Relaxed structures from a DFT study of Rh on Ga's site in GaAlAs2 (P-4m2)

They can include metastable forms and reference structures, such as a clean host or a free molecule. Learned potentials proposed many of the starting structures, and made any amorphous part.

A periodic cell (Al24As48Ga23Rh, charge -2, atomic moments summing to 1.4 μB), relaxed in r2SCAN:
96
Lattice="8.0284 0 -11.3381 4.0142 12.0426 -5.6691 8.0284 4.0142 11.3381" pbc="T T T"
Al 10.1 10.036 -14.213
As 10.034 8.037 -12.767
As 10.037 12.041 -12.776
As 14.04 12.035 -12.788
Ga 12.044 8.03 -11.351
Ga 12.041 12.045 -11.358
Ga 8.045 3.982 -11.269
Ga 8.041 8.043 -11.329
Ga 8.051 12.046 -11.335
As 16.037 14.019 -9.954
As 8.032 6.047 -9.911
As 12.046 6.023 -9.918
As 8.021 10.045 -9.912
As 12.045 10.039 -9.921
As 8.098 2.022 -9.846
Al 6.083 2.02 -8.514
Al 10.047 2.05 -8.468
Al 6.031 6.037 -8.489
Al 10.036 6.031 -8.496
Al 14.057 10.038 -8.51
Al 6.018 10.09 -8.468
Al 10.033 10.052 -8.509
As 6.01 4.024 -7.082
As 6.001 8.046 -7.092
As 10.027 8.045 -7.094
As 14.056 8.033 -7.087
As 10.041 12.048 -7.083
As 14.068 12.045 -7.091
As 10.072 4.049 -7.049
As 5.908 12.037 -7.022
Ga 8.03 4.026 -5.675
Ga 12.033 8.035 -5.674
Ga 8.006 8.051 -5.673
Ga 7.964 12.048 -5.721
Ga 12.053 12.048 -5.675
Ga 16.086 12.05 -5.669
Ga 4.021 4.02 -5.65
Ga 12.06 4.038 -5.632
Ga 4.013 8.09 -5.615
As 8.023 2.009 -4.255
As 4.019 10.146 -4.324
As 4.008 2.008 -4.24
As 4.008 6.026 -4.242
As 8.023 6.034 -4.247
As 12.054 6.053 -4.231
As 12.053 10.04 -4.243
As 16.068 10.032 -4.246
As 8.016 10.054 -4.248
As 12.05 14.051 -4.24
As 16.078 14.058 -4.25
Al 5.964 10.035 -2.882
Al 2.014 1.949 -2.791
Al 6.019 2.004 -2.835
Al 10.034 2.01 -2.846
Al 2.015 6.009 -2.816
Al 6.012 6.025 -2.832
Al 10.032 6.025 -2.835
Al 14.056 5.976 -2.809
Al 10.027 10.034 -2.848
Al 14.065 10.01 -2.822
Al 14.074 14.046 -2.843
As 14.043 3.947 -1.495
As 1.991 4 -1.416
As 6.004 4.015 -1.419
As 10.02 4.015 -1.424
As 6.029 8.038 -1.426
As 10.049 8.032 -1.415
As 14.084 8.005 -1.406
As 10.04 12.036 -1.425
As 14.062 12.035 -1.427
Ga 12.087 4 -0.062
Ga 3.992 3.998 0.006
Ga 8.017 4.009 -0.008
Rh 15.934 4.141 0
Ga 8.03 8.016 -0.002
Ga 12.071 8.009 0.006
Ga 8.003 12.025 -0.034
Ga 12.055 12.043 0
As 4.012 1.995 1.429
As 8.04 6.011 1.43
As 12.08 5.994 1.416
As 8.039 10.028 1.416
As 12.053 10.028 1.421
As 12.047 14.041 1.423
Al 6.017 2.007 2.831
Al 6.026 6.021 2.838
Al 10.069 6.008 2.825
Al 10.045 10.033 2.841
Al 10.004 14.034 2.799
As 10.051 4.007 4.248
As 10.046 8.017 4.245
As 10.056 12.039 4.24
As 6.031 4.015 4.256
Ga 8.042 4.011 5.68
Ga 8.042 8.012 5.68
As 8.04 6.014 7.105

A periodic cell (Al24As48Ga23Rh, charge -1, atomic moments summing to 2.1 μB), relaxed in r2SCAN:
96
Lattice="8.0284 0 -11.3381 4.0142 12.0426 -5.6691 8.0284 4.0142 11.3381" pbc="T T T"
Al 10.059 10.031 -14.187
As 10.033 8.026 -12.762
As 10.038 12.043 -12.771
As 14.046 12.04 -12.775
Rh 8.028 0.003 -11.337
Ga 8.029 4.003 -11.31
Ga 8.031 8.03 -11.336
Ga 12.04 8.028 -11.342
Ga 8.038 12.041 -11.342
Ga 12.042 12.044 -11.35
As 8.031 1.995 -9.925
As 8.027 6.031 -9.909
As 12.044 6.02 -9.917
As 8.033 10.036 -9.92
As 12.048 10.038 -9.92
As 16.056 14.046 -9.92
Al 6.043 2.016 -8.515
Al 10.017 2.016 -8.512
Al 6.021 6.035 -8.497
Al 10.036 6.028 -8.503
Al 10.04 10.038 -8.509
Al 14.054 10.038 -8.507
Al 6.029 10.057 -8.492
As 6.02 4.024 -7.093
As 10.04 4.023 -7.088
As 6.018 8.039 -7.085
As 10.034 8.034 -7.09
As 14.051 8.032 -7.09
As 6.009 12.04 -7.075
As 10.05 12.044 -7.097
As 14.059 12.043 -7.089
Ga 4.018 4.013 -5.669
Ga 8.027 4.013 -5.674
Ga 12.044 4.017 -5.665
Ga 8.023 8.037 -5.669
Ga 12.038 8.028 -5.67
Ga 8.019 12.046 -5.693
Ga 12.05 12.043 -5.672
Ga 16.071 12.047 -5.666
Ga 4.019 8.042 -5.64
As 4.019 2.007 -4.252
As 8.029 2.005 -4.251
As 8.027 6.021 -4.252
As 8.023 10.044 -4.251
As 4.018 10.051 -4.261
As 16.065 14.057 -4.251
As 4.013 6.011 -4.243
As 12.04 6.026 -4.247
As 12.045 10.036 -4.246
As 16.058 10.035 -4.245
As 12.042 14.049 -4.245
Al 2.018 1.985 -2.82
Al 6.023 2.01 -2.837
Al 10.035 2.006 -2.838
Al 2.009 6.012 -2.827
Al 6.021 6.017 -2.835
Al 10.031 6.026 -2.836
Al 14.044 6.003 -2.818
Al 6.003 10.026 -2.847
Al 10.028 10.037 -2.841
Al 14.051 10.03 -2.827
Al 14.059 14.052 -2.84
As 1.999 4.006 -1.418
As 6.016 4.014 -1.417
As 10.021 4.016 -1.431
As 14.063 4.014 -1.408
As 6.024 8.022 -1.419
As 10.038 8.033 -1.419
As 14.057 8.024 -1.417
As 10.034 12.041 -1.421
As 14.048 12.046 -1.421
Ga 4.003 4.006 0.001
Ga 8.023 4.012 -0.002
Ga 12.05 4.015 -0.029
Ga 8.028 8.025 0.002
Ga 12.05 8.021 0.003
Ga 8.016 12.046 -0.011
Ga 12.041 12.048 0.007
As 4.009 2.002 1.423
As 8.029 6.019 1.425
As 12.05 6.012 1.421
As 8.034 10.038 1.42
As 12.041 10.034 1.423
As 12.043 14.054 1.431
Al 6.014 2.006 2.832
Al 6.021 6.022 2.837
Al 10.045 6.02 2.831
Al 10.037 10.044 2.842
Al 10.031 14.07 2.847
As 6.026 4.014 4.249
As 10.039 4.015 4.247
As 10.034 8.028 4.248
As 10.047 12.05 4.252
Ga 8.034 4.016 5.677
Ga 8.029 8.02 5.678
As 8.03 6.018 7.105

A periodic cell (Al24As48Ga23Rh, charge +1, atomic moments summing to 0.7 μB), relaxed in r2SCAN:
96
Lattice="8.0284 0 -11.3381 4.0142 12.0426 -5.6691 8.0284 4.0142 11.3381" pbc="T T T"
As 10.045 8.034 -12.787
As 10.027 12.047 -12.743
As 14.052 12.05 -12.74
Ga 12.038 8.032 -11.352
Ga 12.038 12.041 -11.329
As 7.957 1.965 -9.877
As 8.026 6 -9.924
As 12.037 6.019 -9.935
As 8.045 10.011 -9.94
As 12.04 10.028 -9.923
As 16.068 14.06 -9.903
Al 10.032 1.99 -8.5
Al 10.038 6.018 -8.514
Al 10.038 10.024 -8.506
Al 14.043 10.033 -8.509
As 6.007 4.03 -7.07
As 10.022 4.009 -7.102
As 6.032 8.018 -7.107
As 10.047 8.015 -7.091
As 14.043 8.023 -7.1
As 5.981 11.979 -7.139
As 10.013 12.038 -7.105
As 14.037 12.04 -7.098
Ga 8.022 4.008 -5.668
Ga 12.039 4.004 -5.678
Ga 8.038 8.012 -5.68
Ga 12.053 8.019 -5.661
Ga 8.007 12.026 -5.673
Ga 12.028 12.043 -5.676
Ga 16.042 12.037 -5.675
As 4.011 2.007 -4.252
As 8.039 6.013 -4.25
As 4.01 6.063 -4.254
As 8.029 10.021 -4.264
As 12.039 10.033 -4.256
As 16.051 10.031 -4.254
As 3.992 10.143 -4.309
As 12.032 14.048 -4.259
As 16.043 14.045 -4.255
As 8.032 2.005 -4.247
As 12.058 5.996 -4.236
Al 6.034 10.08 -2.852
Al 6.019 2.009 -2.841
Al 10.04 2.008 -2.83
Al 6.026 6.027 -2.849
Al 10.045 6.018 -2.832
Al 14.087 6.033 -2.831
Al 10.034 10.035 -2.844
Al 14.045 10.039 -2.845
Al 14.035 14.05 -2.84
Al 18.038 14.082 -2.84
As 6 8.047 -1.457
As 2.006 4 -1.427
As 6.028 4.018 -1.435
As 10.061 4.014 -1.418
As 14.139 4.002 -1.361
As 10.029 8.03 -1.434
As 14.036 8.03 -1.423
As 10.027 12.044 -1.438
As 14.042 12.041 -1.432
Rh 0.058 0.062 -0.016
Ga 4.018 4.011 -0.011
Ga 8.033 4.018 -0.001
Ga 12.064 4.023 0.029
Ga 8.018 8.042 -0.023
Ga 12.025 8.035 -0.004
Ga 16.047 8.003 -0.017
Ga 8.046 12.046 0.013
Ga 12.033 12.033 -0.019
Ga 16.057 12.025 -0.032
Ga 16.041 16.048 -0.003
As 3.991 1.997 1.401
As 8.014 6.032 1.401
As 12.026 6.033 1.424
As 8.02 10.031 1.415
As 12.035 10.037 1.414
As 12.045 14.043 1.391
Al 6.006 2.007 2.818
Al 6.012 6.022 2.82
Al 10.013 6.028 2.827
Al 10.028 10.03 2.823
Al 14.04 10.023 2.822
Al 10.072 14.037 2.831
Al 14.058 13.996 2.775
Al 13.992 6.031 2.882
As 6.007 4.012 4.229
As 10.027 4.016 4.235
As 10.024 8.03 4.243
As 10.023 12.038 4.238
Ga 8.016 4.012 5.644
Ga 12.044 12.076 5.625
Ga 8.016 8.035 5.656
Ga 12.018 8.047 5.672
As 8.029 6.015 7.066
Al 10.019 6.019 8.485
Al 10.028 10.031 8.494

A periodic cell (Al12As24Ga11Rh, charge +2), relaxed in HSE06:
48
Lattice="-4.0142 -8.0284 -5.6691 4.0142 -8.0284 5.6691 -8.0284 4.0142 5.6691" pbc="T T T"
Rh -4.006 -8.027 -5.61
Al -6.066 -6.05 -2.838
As -2.047 -4.034 -1.455
As -2.032 -12.025 -1.429
As -6.012 -8.034 -1.425
As -2.014 -8.037 -1.414
As -6.046 -4.027 -1.442
Ga -4.035 -12.018 0.001
Ga -4.019 -8.032 0.012
Ga -8.036 -4.028 0.036
Ga -4.04 -4.033 -0.006
As -0.01 -2.013 1.342
As -0.02 -14.06 1.359
As -4.028 -10.042 1.444
As -8.018 -6.037 1.418
As -4.003 -6.026 1.414
As 0.027 -6.032 1.449
As -8.021 -2 1.402
As -4.023 -2.022 1.406
As 0.016 -10.027 1.452
Al -6.06 -10.005 2.825
Al -2.012 -10.042 2.836
Al -10.017 -5.994 2.809
Al -6.004 -6.013 2.82
Al -2.001 -6.014 2.827
Al -10.014 -2.051 2.805
Al -6.023 -2.025 2.818
Al -2.037 -1.985 2.817
As -5.992 -8.02 4.232
As -1.962 -8.028 4.228
As -6.02 -4.017 4.229
As -1.993 -4 4.212
As -6.013 -0.016 4.222
As -6.126 -12.039 4.31
As 2.113 -8.027 4.335
Ga -8.015 -7.973 5.589
Ga -3.979 -8.03 5.649
Ga -8.012 -4.014 5.648
Ga -4.007 -4.004 5.63
Ga -8.035 -0.064 5.579
Ga -0.004 -8.021 5.73
Ga -4.013 0.004 5.652
As -4.013 -6.012 7.048
As -0.035 -5.983 7.105
As -4.009 -2.011 7.056
Al -5.97 -6.05 8.491
Al -2.065 -6.049 8.499
Al -5.964 -1.972 8.499

A periodic cell (Al12As24Ga11Rh, charge +1, net moment 1 μB), relaxed in HSE06:
48
Lattice="-4.0142 -8.0284 -5.6691 4.0142 -8.0284 5.6691 -8.0284 4.0142 5.6691" pbc="T T T"
Al -6.05 -6.056 -2.868
As -5.98 -4.034 -1.466
As -2.016 -4.033 -1.47
As -2.04 -12.023 -1.448
As -6.021 -8.034 -1.432
As -2.012 -8.031 -1.425
Ga -8.019 -8.04 0.008
Ga -4.019 -8.036 -0.001
Ga -7.944 -4.032 0.012
Ga -4 -4.028 -0.016
As -0.017 -14.118 1.342
As 0.005 -1.95 1.328
As -4.031 -10.04 1.436
As 0.009 -10.041 1.436
As -8.002 -6.034 1.42
As -4.006 -6.026 1.407
As 0.015 -6.014 1.431
As -8.005 -2.012 1.407
As -4.025 -2.018 1.4
Al -2.014 -10.037 2.829
Al -10.022 -5.99 2.794
Al -6.001 -6.021 2.831
Al -2.009 -6.011 2.823
Al -10.023 -2.049 2.784
Al -6.013 -2.023 2.831
Al -2.017 -1.979 2.794
Al -6.035 -10.044 2.867
As -6.014 -8.026 4.243
As -2.039 -8.023 4.228
As -6.016 -4.02 4.242
As -2.005 -3.993 4.211
As -5.999 -0.013 4.234
As -5.996 -12.048 4.356
As 1.979 -8.022 4.357
Ga -8.04 -8.015 5.605
Ga -8.023 -0.016 5.596
Ga -4.02 -8.02 5.681
Ga -0.083 -8.022 5.698
Ga -8.02 -4.014 5.654
Ga -4.005 -4.003 5.658
Ga -0.023 -3.994 5.663
As -4.012 -6.003 7.093
As -0.043 -5.994 7.093
As -4.01 -2.019 7.102
Al -6.001 -6.013 8.517
Al -2.034 -6.017 8.535
Al -6.003 -2.003 8.52
Rh -4.016 -4.011 11.283

A periodic cell (Al12As24Ga11Rh, net moment 2 μB), relaxed in HSE06:
48
Lattice="-4.0142 -8.0284 -5.6691 4.0142 -8.0284 5.6691 -8.0284 4.0142 5.6691" pbc="T T T"
Al -6.043 -6.032 -2.827
As -2.014 -12.058 -1.435
As -6.031 -8.026 -1.41
As -1.997 -8.025 -1.412
As -6.012 -4.012 -1.43
As -2.01 -3.998 -1.438
Ga -4.012 -8.022 0.001
Ga -8.032 -4.019 -0.018
Ga -4.01 -4.01 -0.001
As -0.01 -14.147 1.445
As 0.012 -10.072 1.412
As -4.014 -10.034 1.414
As -8.026 -6.017 1.421
As -4.013 -6.018 1.421
As 0.003 -5.986 1.407
As -8.028 -2.01 1.41
As -4.015 -2.001 1.414
As 0.01 -1.912 1.444
Al -6.021 -10.059 2.829
Al -2.003 -10.041 2.823
Al -10.017 -6.012 2.846
Al -6.022 -6.027 2.834
Al -2.004 -6.019 2.829
Al -10.022 -2.017 2.835
Al -6.025 -2.004 2.826
Al -2.016 -1.99 2.838
As -6.022 -8.047 4.233
As -2.012 -8.033 4.231
As -6.026 -4.013 4.236
As -2.008 -4.012 4.235
As -6.018 0.008 4.236
As -6.04 -12.048 4.264
As 2.027 -8.021 4.266
Ga -8.031 -8.1 5.647
Ga 0.004 -8.03 5.649
Ga -8.027 0.069 5.647
Ga -4.016 -8.031 5.66
Ga -8.021 -4.014 5.674
Ga -4.016 -4.018 5.661
Ga -0.001 -4.014 5.666
Ga -4.023 -0.001 5.681
As -4.011 -6.025 7.082
As -0.007 -6.025 7.079
As -4.016 -2.018 7.086
Al -6.01 -6.005 8.496
Al -2.007 -6.01 8.497
Al -6.021 -2.018 8.493
Rh -4.015 -4.013 11.329

A periodic cell (Al12As24Ga11Rh, charge -1, net moment 3 μB), relaxed in HSE06:
48
Lattice="-4.0142 -8.0284 -5.6691 4.0142 -8.0284 5.6691 -8.0284 4.0142 5.6691" pbc="T T T"
Rh -4.009 -8.026 -5.656
Al -6 -6.008 -2.852
Al -2.027 -10.053 -2.846
Al -2.023 -6.001 -2.841
As -2.005 -12.058 -1.429
As -6.021 -8.025 -1.441
As -2.001 -8.027 -1.447
As -6.02 -4.008 -1.422
As -1.991 -3.999 -1.423
Ga -0.011 -12.069 0.015
Ga -4.007 -8.023 -0.02
Ga -0.006 -8.027 -0.004
Ga -8.047 -4.009 -0.023
Ga -4.004 -4.003 -0.009
Ga 0.004 -3.994 0.017
As 0.008 -14.059 1.421
As -4.014 -10.027 1.406
As 0.002 -10.039 1.407
As -8.034 -6.018 1.416
As -4.012 -6.017 1.414
As 0.002 -6.021 1.416
As -8.036 -2.007 1.419
As -4.009 -2.001 1.418
As 0.003 -2 1.415
Al -6.013 -10.059 2.842
Al -2.005 -10.037 2.826
Al 1.997 -10.014 2.843
Al 2.003 -6.052 2.847
Al -6.025 -6.028 2.828
Al -2.005 -6.026 2.835
Al -6.022 -2.001 2.825
Al -1.985 -2.015 2.821
As -6.036 -8.035 4.238
As -2.019 -8.035 4.244
As -6.024 -4.014 4.235
As -2.018 -4.018 4.247
As -6.022 0.004 4.237
As -6.041 -12.041 4.255
As 2.038 -8.037 4.258
Ga 0.024 -8.031 5.637
Ga -4.028 -8.027 5.667
Ga -4.02 -4.023 5.68
Ga 0.003 -4.022 5.666
Ga -4.012 -0.002 5.665
As -4.018 -6.028 7.101
As 0.004 -6.034 7.083
As -4.015 -2.009 7.093
Al -1.996 -5.998 8.511

A periodic cell (Al12As24Ga11Rh, charge -2, net moment 2 μB), relaxed in HSE06:
48
Lattice="-4.0142 -8.0284 -5.6691 4.0142 -8.0284 5.6691 -8.0284 4.0142 5.6691" pbc="T T T"
Al -5.952 -6.002 -2.856
Al -2.012 -10.073 -2.803
Al -2.011 -5.976 -2.8
As -1.983 -12.093 -1.416
As -6.016 -8.018 -1.435
As -1.993 -8.025 -1.434
As -6.029 -4.006 -1.415
As -1.972 -3.966 -1.402
Ga -8.026 -8.023 -0.005
Ga -4.003 -8.022 -0.01
Ga -0.008 -8.028 0.004
Ga -8.094 -4.003 -0.045
Ga -4.002 -3.987 -0.012
Ga -0.005 -12.15 0.053
Ga 0.01 -3.913 0.058
As -0.011 -10.069 1.373
As -4.015 -10.036 1.409
As -8.039 -6.011 1.42
As -4.013 -6.007 1.417
As -0.019 -5.994 1.379
As -8.037 -2.008 1.425
As -3.985 -1.991 1.425
As 0.067 -14.135 1.453
As 0.06 -1.93 1.46
Al -1.997 -10.042 2.822
Al 1.975 -10.021 2.805
Al -6.032 -6.036 2.83
Al -2 -6.03 2.833
Al 1.974 -6.049 2.804
Al -6.013 -1.983 2.819
Al -1.941 -2.01 2.823
Al -6.017 -10.096 2.852
As 1.992 -8.035 4.14
As -6.045 -8.053 4.234
As -2.018 -8.04 4.243
As -6.028 -4.01 4.226
As -2.014 -4.022 4.247
As -6.027 0.021 4.24
As -6.123 -12.044 4.296
Ga 0.057 -8.03 5.608
Ga -4.032 -8.034 5.659
Rh 3.889 -8.033 5.654
Ga -4.022 -4.028 5.673
Ga 0.017 -4.037 5.666
As -4.011 -6.034 7.095
As 0.026 -6.043 7.089
As -4.015 -2.009 7.083
Al -1.983 -5.967 8.519

A periodic cell (Al12As24Ga11Rh, charge -4), relaxed in HSE06:
48
Lattice="-4.0142 -8.0284 -5.6691 4.0142 -8.0284 5.6691 -8.0284 4.0142 5.6691" pbc="T T T"
Al -2.092 -10.072 -2.855
Al -5.931 -5.97 -2.889
Al -2.074 -5.948 -2.829
As -6.013 -8.002 -1.459
As -2.002 -8.013 -1.474
As -2.006 -12.082 -1.422
As -5.982 -3.978 -1.415
As -1.935 -3.959 -1.394
Ga -8.01 -8.029 0.006
Ga -3.996 -8.009 -0.027
Ga -0.034 -8.001 -0.001
Ga -8.04 -3.983 -0.05
Ga -3.966 -3.959 -0.017
Ga -0.062 -12.116 0.103
Ga 0.014 -3.914 0.122
As 0.036 -14.132 1.393
As -4.041 -10.012 1.405
As -0.022 -10.012 1.388
As -8.052 -6.004 1.431
As -4.022 -5.99 1.415
As -0.009 -6.011 1.423
As -8.053 -1.996 1.45
As -3.99 -1.973 1.431
As 0.021 -1.857 1.361
Al -2.018 -10.016 2.82
Al -6.043 -6.04 2.844
Al -2.014 -6.03 2.844
Al -6.015 -1.969 2.834
Al -1.912 -2.006 2.79
Al -6.026 -10.097 2.907
Al 1.955 -9.966 2.87
Al 1.975 -6.122 2.902
As -6.031 -4.005 4.241
As -2.033 -4.012 4.249
As -6.031 -12.044 4.294
As 2.11 -8.062 4.293
As -6.091 -8.035 4.273
As -2.073 -8.032 4.257
As -6.028 0.025 4.268
Rh -7.984 -11.992 5.603
Ga 0.067 -8.03 5.561
Ga -4.07 -8.015 5.686
Ga -4.024 -4.026 5.709
Ga 0.003 -4.035 5.672
As 0.029 -6.057 7.072
As -4.023 -6.026 7.147
As -4.026 -2.006 7.13
Al -1.953 -5.951 8.544

A periodic cell (Al12As24Ga11Rh, charge -3, net moment 1 μB), relaxed in HSE06:
48
Lattice="-4.0142 -8.0284 -5.6691 4.0142 -8.0284 5.6691 -8.0284 4.0142 5.6691" pbc="T T T"
Al -5.952 -5.991 -2.873
Al -2.057 -10.068 -2.837
Al -2.06 -5.974 -2.835
As -1.991 -8.018 -1.457
As -1.999 -12.086 -1.43
As -6.021 -8.009 -1.444
As -5.982 -3.989 -1.423
As -1.951 -3.968 -1.418
Ga -8.02 -8.027 0.007
Ga -3.996 -8.011 -0.03
Ga -0.021 -8.022 0.007
Ga -8.029 -3.99 -0.05
Ga -3.97 -3.971 -0.02
Ga -0.041 -12.165 0.079
Ga 0.013 -3.893 0.08
As 0.021 -14.2 1.407
As -0.003 -10.06 1.382
As -4.014 -10.019 1.391
As -8.044 -6.004 1.424
As -4.021 -5.998 1.41
As -0.012 -5.991 1.392
As -8.047 -1.999 1.437
As -3.997 -1.986 1.43
As 0.022 -1.865 1.419
Al -2.001 -10.027 2.817
Al -6.039 -6.036 2.837
Al -2.011 -6.028 2.83
Al -6.02 -1.974 2.831
Al -1.94 -2.006 2.812
Al -5.997 -10.092 2.858
Al 1.972 -9.973 2.851
Al 1.969 -6.095 2.854
As -6.076 -8.046 4.25
As -2.065 -8.032 4.245
As -6.031 -4.006 4.238
As -2.03 -4.02 4.248
As -6.006 -12.033 4.269
As 2.02 -8.037 4.256
As -6.024 0.03 4.253
Ga 0.027 -8.036 5.591
Ga -4.064 -8.022 5.672
Ga -4.024 -4.028 5.693
Ga 0.007 -4.038 5.663
As 0.023 -6.052 7.075
As -4.017 -6.028 7.125
As -4.019 -2.01 7.112
Al -1.962 -5.95 8.524
Rh -4.008 -4.022 11.232

A periodic cell (Al12As24Ga11Rh), relaxed in HSE06:
48
Lattice="-4.0142 -8.0284 -5.6691 4.0142 -8.0284 5.6691 -8.0284 4.0142 5.6691" pbc="T T T"
Al -1.968 -10.037 -2.756
Al -6.008 -6.03 -2.807
Al -1.959 -6.007 -2.76
As -1.986 -12.087 -1.412
As -6.023 -8.021 -1.395
As -1.987 -8.023 -1.376
As -6.088 -4.012 -1.404
As -2.022 -3.967 -1.399
Ga -3.997 -12.057 0.006
Ga -4.013 -8.025 0.027
Ga -8.165 -4.016 -0.005
Ga -4.048 -3.997 0.012
Ga -0.005 -3.879 0.013
As -4.019 -10.052 1.432
As 0.002 -10.106 1.384
As -8.047 -6.015 1.429
As -4.013 -6.011 1.432
As -0.008 -5.961 1.387
As -8.038 -2.004 1.411
As -3.989 -1.986 1.426
As 0.067 -14.183 1.511
As 0.067 -1.867 1.501
Al -6.06 -10.054 2.805
Al -1.993 -10.057 2.826
Al -6.031 -6.025 2.829
Al -1.992 -6.021 2.831
Al -6.023 -1.993 2.815
Al -1.984 -1.984 2.856
As 2.101 -8.03 4.094
As -6.016 -8.057 4.218
As -1.938 -8.045 4.227
As -6.031 -4.008 4.225
As -1.988 -4.017 4.236
As -6.047 0.019 4.227
As -6.227 -12.047 4.253
Ga -3.98 -8.052 5.62
Ga 0.117 -8.028 5.639
Ga -4.014 -4.021 5.633
Ga -8.002 -8.168 5.674
Rh 3.889 -8.021 5.679
Ga -8.01 -4.013 5.69
Ga -4.038 0.025 5.655
As -4.008 -6.045 7.03
As -4.022 -2.002 7.031
As 0.017 -6.03 7.098
Al -6.012 -6.055 8.428
Al -6.019 -1.98 8.431
Al -2.033 -6.018 8.473

A periodic cell (Al12As24Ga11Rh, charge -2), relaxed in HSE06:
48
Lattice="-4.0142 -8.0284 -5.6691 4.0142 -8.0284 5.6691 -8.0284 4.0142 5.6691" pbc="T T T"
Al -1.995 -10.054 -2.801
Al -6.017 -6 -2.827
Al -2.044 -6.011 -2.827
As -2.002 -12.09 -1.433
As -6.033 -8.012 -1.414
As -1.986 -8.023 -1.419
As -5.995 -3.986 -1.417
As -1.967 -3.974 -1.435
Ga -4.004 -8.016 -0.009
Ga -0.002 -8.03 0.019
Ga -8.046 -4.013 -0.049
Ga -3.978 -3.981 -0.016
Ga 0.018 -3.848 0.037
Ga -0.036 -12.216 0.054
As 0.019 -10.094 1.391
As -4.015 -10.029 1.403
As -8.029 -6.014 1.426
As -4.019 -6.002 1.416
As -0.024 -5.955 1.363
As -8.05 -2.015 1.424
As -3.998 -1.987 1.422
As -0.034 -14.26 1.47
As 0.066 -1.816 1.469
Al -6.008 -10.117 2.848
Al -1.992 -10.033 2.813
Al 2.002 -9.973 2.843
Al -6.033 -6.05 2.844
Al 1.957 -6.063 2.808
Al -2.007 -6.017 2.824
Al -6.025 -1.991 2.824
Al -1.957 -1.975 2.82
As -6.068 -8.077 4.245
As -2.048 -8.03 4.233
As 2.01 -7.997 4.233
As -6.03 -4.017 4.234
As -2.016 -4.007 4.233
As -6.018 0.021 4.24
As -6.025 -12.083 4.258
Ga 0.024 -8.035 5.59
Ga -4.053 -8.036 5.662
Ga -4.018 -4.027 5.671
Ga 0.008 -4.029 5.662
Ga -4.019 -0.008 5.688
As 0.018 -6.052 7.057
As -4.01 -6.032 7.098
As -4.021 -2.023 7.101
Al -1.963 -5.984 8.489
Rh -4.029 -4.024 11.271

A periodic cell (Al12As24Ga11Rh, charge -1, net moment 1 μB), relaxed in HSE06:
48
Lattice="-4.0142 -8.0284 -5.6691 4.0142 -8.0284 5.6691 -8.0284 4.0142 5.6691" pbc="T T T"
Al -5.995 -6.023 -2.836
As -1.986 -12.085 -1.435
As -6.021 -8.022 -1.417
As -1.982 -8.026 -1.409
As -6.026 -4.007 -1.428
As -1.985 -3.969 -1.424
Ga 0.008 -12.185 0.009
Ga -4.004 -8.023 0
Ga -8.085 -4.013 -0.048
Ga -4.006 -3.995 -0.014
As 0.01 -10.098 1.371
As -4.009 -10.043 1.406
As -8.026 -6.011 1.414
As -4.006 -6.008 1.415
As -0.007 -5.965 1.367
As -8.024 -2.01 1.405
As -3.987 -1.991 1.411
As 0.051 -14.192 1.484
As 0.067 -1.861 1.473
Al -6.018 -10.095 2.829
Al -1.988 -10.048 2.809
Al -6.022 -6.035 2.825
Al -1.991 -6.022 2.819
Al -6.011 -1.99 2.811
Al -1.967 -1.988 2.828
Al -10 -6.031 2.873
Al -10.001 -1.992 2.871
As 1.999 -8.022 4.14
As -6.031 -8.064 4.219
As -2.001 -8.039 4.221
As -6.022 -4.011 4.22
As -1.996 -4.016 4.228
As -6.019 0.021 4.226
As -6.117 -12.057 4.278
Ga -4.015 -8.039 5.638
Ga 0.05 -8.031 5.607
Ga -4.01 -4.024 5.646
Rh 3.896 -8.024 5.651
Ga -8.014 -4.015 5.676
Ga 0.022 -4.03 5.658
Ga -4.018 0.005 5.668
Ga -8.013 0.137 5.682
As -3.999 -6.035 7.064
As 0.023 -6.04 7.072
As -4.01 -2.016 7.065
Al -6.039 -2.015 8.448
Al -6.024 -6.011 8.454
Al -1.986 -5.985 8.489

A periodic cell (Al12As24Ga11Rh, charge +2), relaxed in DD-RSH-CAM:
48
Lattice="-4.0142 -8.0284 -5.6691 4.0142 -8.0284 5.6691 -8.0284 4.0142 5.6691" pbc="T T T"
Rh -4.006 -8.026 -5.606
Al -6.065 -6.052 -2.844
As -2.047 -4.037 -1.463
As -2.032 -12.022 -1.436
As -6.009 -8.034 -1.43
As -2.017 -8.037 -1.421
As -6.053 -4.03 -1.45
Ga -4.035 -12.016 -0.001
Ga -4.018 -8.036 0.015
Ga -8.045 -4.03 0.034
Ga -4.043 -4.032 -0.01
As -0.011 -2.004 1.335
As -0.021 -14.07 1.357
As -8.018 -6.038 1.425
As -4.002 -6.024 1.417
As -8.021 -1.998 1.403
As -4.024 -2.024 1.411
As -4.031 -10.046 1.456
As 0.019 -10.027 1.458
As 0.031 -6.033 1.459
Al -6.065 -10.01 2.831
Al -2.01 -10.042 2.837
Al -10.023 -5.992 2.804
Al -6.002 -6.014 2.82
Al -2.001 -6.015 2.827
Al -10.016 -2.053 2.799
Al -6.025 -2.026 2.817
Al -2.032 -1.981 2.811
As -5.992 -8.02 4.227
As -1.953 -8.028 4.225
As -6.019 -4.018 4.225
As -1.992 -3.997 4.203
As -6.015 -0.015 4.216
As -6.143 -12.039 4.315
As 2.13 -8.026 4.34
Ga -8.014 -7.977 5.59
Ga -3.975 -8.028 5.647
Ga -8.014 -4.012 5.647
Ga -4.006 -4.006 5.629
Ga -8.036 -0.063 5.579
Ga 0.008 -8.02 5.73
Ga -4.013 0.005 5.65
As -4.013 -6.013 7.056
As -0.04 -5.98 7.11
As -4.01 -2.01 7.059
Al -5.969 -6.045 8.498
Al -2.067 -6.043 8.505
Al -5.96 -1.976 8.506
